Relaxed point defects in MgHgIn4Se8 (F-43m)

Each is one defect in a periodic cell, named by the atoms that it adds and removes. Nearby atoms may have rearranged, and its site needn't be the most stable one. Unless it was free, the lattice is the bulk crystal's, which may come from another functional.

One In vacancy (Hg5In19Mg5Se40, net moment 1 μB), relaxed in r2SCAN+rVV10:
69
Lattice="0 -11.3502 0 11.3502 5.6751 5.6751 -5.6751 -5.6751 11.3502" pbc="T T T"
Mg 0.051 -11.317 0.084
Se 1.285 -7.024 1.316
In 1.415 -4.296 1.446
Se 1.536 -1.55 1.535
Hg 2.905 -8.418 2.823
In 4.43 -4.306 3.914
In -1.105 -10.001 4.048
Se -1.55 -7.299 4.178
Se 1.645 -4.27 4.21
Se 4.217 -1.589 4.179
Se 7.142 1.531 4.229
Se -1.286 -12.726 4.314
In 1.458 -1.541 4.303
Se 1.522 -10.11 4.398
In 7.181 -7.031 4.413
Se 4.401 -6.959 4.466
Se 6.949 -4.32 4.663
Mg 0.028 -5.782 5.628
Mg 5.702 -0.047 5.659
Se -1.312 -10.089 6.857
In -1.4 -12.832 7.034
Se 1.387 -1.428 7.035
In 1.427 -9.99 7.143
In 4.402 -7.473 7.135
Se 6.968 -6.861 7.113
Se -1.462 -4.225 7.134
In 9.856 -1.653 7.053
Se 10.03 1.162 7.059
Se 1.623 -7.193 7.154
Se 9.735 -4.307 7.16
Se 4.171 -10.074 7.273
Se 7.092 -1.473 7.274
Se 5.481 -3.971 7.785
Hg 8.37 2.729 8.323
Hg 3.117 -2.947 8.424
Hg -2.771 -8.621 8.521
Se -1.497 -12.846 9.795
Se 6.75 -4.132 9.769
Se -4.12 -15.53 9.881
In -4.282 -12.791 9.909
Se 1.456 -9.834 9.862
Se 4.142 -7.216 9.857
In 1.406 -7.058 9.885
In -1.355 -4.211 9.882
Se -1.311 -6.962 10.01
Se 1.388 -4.324 10.022
In 7.023 -1.347 9.995
Se -4.386 -10.064 10.056
In 4.198 -9.939 10.104
Se 6.97 1.35 10.123
Se 4.28 -1.252 10.216
Mg 0.071 -11.458 11.31
Mg 5.529 -5.738 11.445
Se 1.313 -6.959 12.646
Se -1.281 -4.333 12.647
Se -1.485 -9.875 12.664
Se 7.008 -1.346 12.726
Se 4.364 -9.999 12.815
Se 7.186 -7.174 12.841
In -1.41 -7.07 12.757
In 1.442 -4.195 12.811
In 7.131 1.405 12.84
Se 4.156 -4.172 12.947
In 4.265 -1.394 12.916
Se 1.501 -12.814 12.974
Hg 2.54 -8.663 14.23
Se 4.222 -1.539 15.642
Se 4.312 -7.063 15.697
In 4.19 -4.334 15.681
